Relaxed structures: Fm-3m RbI(100) on R-3m Cs2O(10-14)

5 cells of RbI(100) on 4 of Cs2O(10-14), with [031] along [4-40-1]; the film is strained by +1.6% and −2.0% in the plane and +0.3% along its normal. The learned potential PET-MAD placed the film on the substrate, for up to three pairs of terminations. DFT then relaxed up to 6 Å on each side of the interface, with the rest of the substrate held and the rest of the film rigid, and the same atoms of each slab alone.

The interface (56 Cs, 25 I, 28 O and 25 Rb atoms), relaxed in r2SCAN+rVV10:
134
Lattice="8.3093 8.0178 0 -8.3093 8.0178 0 0 0 50.4" pbc="T T F"
Cs -6.251 8.754 7.298
Cs -2.096 8.754 7.298
Cs 2.058 8.754 7.298
Cs 6.213 8.754 7.298
Cs -2.086 4.386 7.605
Cs 2.069 4.386 7.605
Cs -2.086 12.403 7.605
Cs 2.069 12.403 7.605
O -0.023 2.345 7.973
O -4.178 10.363 7.973
O -0.023 10.363 7.973
O 4.131 10.363 7.973
O -2.081 5.192 10.322
O 2.074 5.192 10.322
O -2.081 13.21 10.322
O 2.074 13.21 10.322
Cs -4.16 7.126 10.395
Cs -0.005 7.126 10.395
Cs 4.15 7.126 10.395
Cs -0.005 15.144 10.395
Cs 0.002 3.229 10.556
Cs -4.153 11.246 10.556
Cs 0.002 11.246 10.556
Cs 4.156 11.246 10.556
Cs -2.077 5.491 13.215
Cs 2.077 5.491 13.215
Cs -2.077 13.509 13.215
Cs 2.077 13.509 13.215
O -4.155 7.424 13.268
O 0 7.424 13.268
O 4.155 7.424 13.268
Cs -6.232 9.357 13.322
Cs -2.077 9.357 13.322
Cs 2.077 9.357 13.322
Cs 6.232 9.357 13.322
O 0 15.442 13.268
Cs -4.155 7.644 16.098
Cs 0 7.644 16.098
Cs 4.155 7.644 16.098
Cs 0 15.662 16.098
Cs 0 3.492 16.205
O -6.232 9.577 16.151
O -2.077 9.577 16.151
O 2.077 9.577 16.151
O 6.232 9.577 16.151
Cs -4.155 11.51 16.205
Cs 0 11.51 16.205
Cs 4.155 11.51 16.205
O 0 3.712 19.034
Cs -6.232 9.797 18.981
Cs -2.077 9.797 18.981
Cs 2.077 9.797 18.981
Cs 6.232 9.797 18.981
O -4.155 11.73 19.034
O 0 11.73 19.034
O 4.155 11.73 19.034
Cs -2.077 5.645 19.087
Cs 2.077 5.645 19.087
Cs -2.077 13.663 19.087
Cs 2.077 13.663 19.087
Cs 0.015 7.82 21.646
Cs 4.13 7.858 21.647
Cs -0.013 3.992 21.882
O -2.122 5.865 21.944
O -6.271 6.12 21.886
Cs -4.097 12.042 21.89
Cs 0.013 12.046 21.906
Cs 4.049 12.036 21.879
O 2.1 5.841 21.956
O -2.042 13.979 21.963
Cs -0.079 15.937 21.992
Cs -4.077 7.853 22.068
O -0.056 8.727 24.147
O 4.034 8.761 24.163
Cs 2.128 6.692 24.643
Cs 2.137 2.144 24.795
Cs -2.264 2.406 24.796
Cs -6.351 6.459 24.792
Cs -1.825 6.505 24.753
Cs 6.07 6.703 24.814
O -0.118 0.632 25.003
Cs -2.112 10.198 25.023
Cs 1.922 10.262 25.021
O -4.122 8.258 25.056
Rb -0.396 0.965 27.767
Rb -4.003 7.737 27.772
I -2.215 4.372 28.209
I 4.354 7.53 28.335
I 2.767 2.976 28.401
I -0.489 9.277 28.391
I 1.07 13.761 28.434
Rb 0.994 6.05 28.622
Rb 2.903 10.75 28.72
Rb -2.247 12.415 28.698
I -0.607 1.17 31.912
I -3.905 7.57 31.911
Rb -2.245 4.376 32.01
Rb 2.703 2.721 32.066
I 1.09 5.983 32.134
Rb 4.429 7.589 32.073
Rb -0.631 9.17 32.088
Rb 1.09 14.037 32.078
I 2.716 10.779 32.183
I -2.26 12.387 32.176
Rb -0.596 1.16 35.728
I 2.728 2.763 35.728
I -2.258 4.367 35.728
Rb 1.066 5.97 35.728
Rb -3.92 7.574 35.728
I 4.389 7.574 35.728
I -0.596 9.178 35.728
Rb 2.728 10.781 35.728
Rb -2.258 12.385 35.728
I 1.066 13.988 35.728
I -0.601 1.162 39.392
Rb 2.739 2.773 39.399
Rb -2.246 4.377 39.399
I 1.061 5.973 39.392
I -3.925 7.576 39.392
Rb 4.401 7.584 39.399
Rb -0.584 9.187 39.399
I 2.723 10.784 39.392
I -2.263 12.387 39.392
Rb 1.077 13.998 39.399
Rb -0.593 1.163 43.043
Rb 1.069 5.974 43.043
Rb -3.917 7.578 43.043
Rb 2.73 10.785 43.043
Rb -2.255 12.388 43.043
I 2.729 2.767 43.068
I -2.256 4.371 43.068
I 4.391 7.578 43.068
I -0.595 9.181 43.068
I 1.067 13.992 43.068

The strained slab of Fm-3m RbI(100) alone (25 I and 25 Rb atoms), relaxed in r2SCAN+rVV10:
50
Lattice="8.3093 8.0178 0 -8.3093 8.0178 0 0 0 28" pbc="T T F"
Rb -0.599 1.192 6.714
I 2.723 2.793 6.662
I -2.26 4.401 6.656
Rb 1.07 5.997 6.707
Rb -3.919 7.598 6.715
I 4.388 7.61 6.655
I -0.601 9.207 6.66
Rb 2.722 10.809 6.717
Rb -2.257 12.411 6.713
I 1.064 14.027 6.661
Rb 2.72 2.76 10.335
Rb -2.266 4.363 10.334
I 1.056 5.971 10.346
Rb 4.38 7.571 10.328
Rb -0.606 9.173 10.332
I 2.717 10.783 10.349
I -2.268 12.385 10.348
Rb 1.056 13.985 10.334
I -0.607 1.16 10.353
I -3.93 7.574 10.354
Rb -0.613 1.142 14.005
I 2.711 2.745 14.005
I -2.275 4.349 14.005
Rb 1.049 5.952 14.005
Rb -3.937 7.556 14.005
I 4.372 7.556 14.005
I -0.613 9.159 14.005
Rb 2.711 10.763 14.005
Rb -2.275 12.367 14.005
I 1.049 13.97 14.005
I -0.618 1.144 17.669
Rb 2.722 2.755 17.676
Rb -2.263 4.359 17.676
I 1.044 5.955 17.669
I -3.942 7.558 17.669
Rb 4.384 7.566 17.676
Rb -0.602 9.169 17.676
I 2.706 10.765 17.669
I -2.28 12.369 17.669
Rb 1.06 13.98 17.676
Rb -0.61 1.145 21.321
I 2.712 2.749 21.345
I -2.273 4.353 21.345
Rb 1.052 5.956 21.321
Rb -3.934 7.56 21.321
I 4.374 7.56 21.345
I -0.612 9.163 21.345
Rb 2.714 10.767 21.321
Rb -2.272 12.37 21.321
I 1.05 13.974 21.345
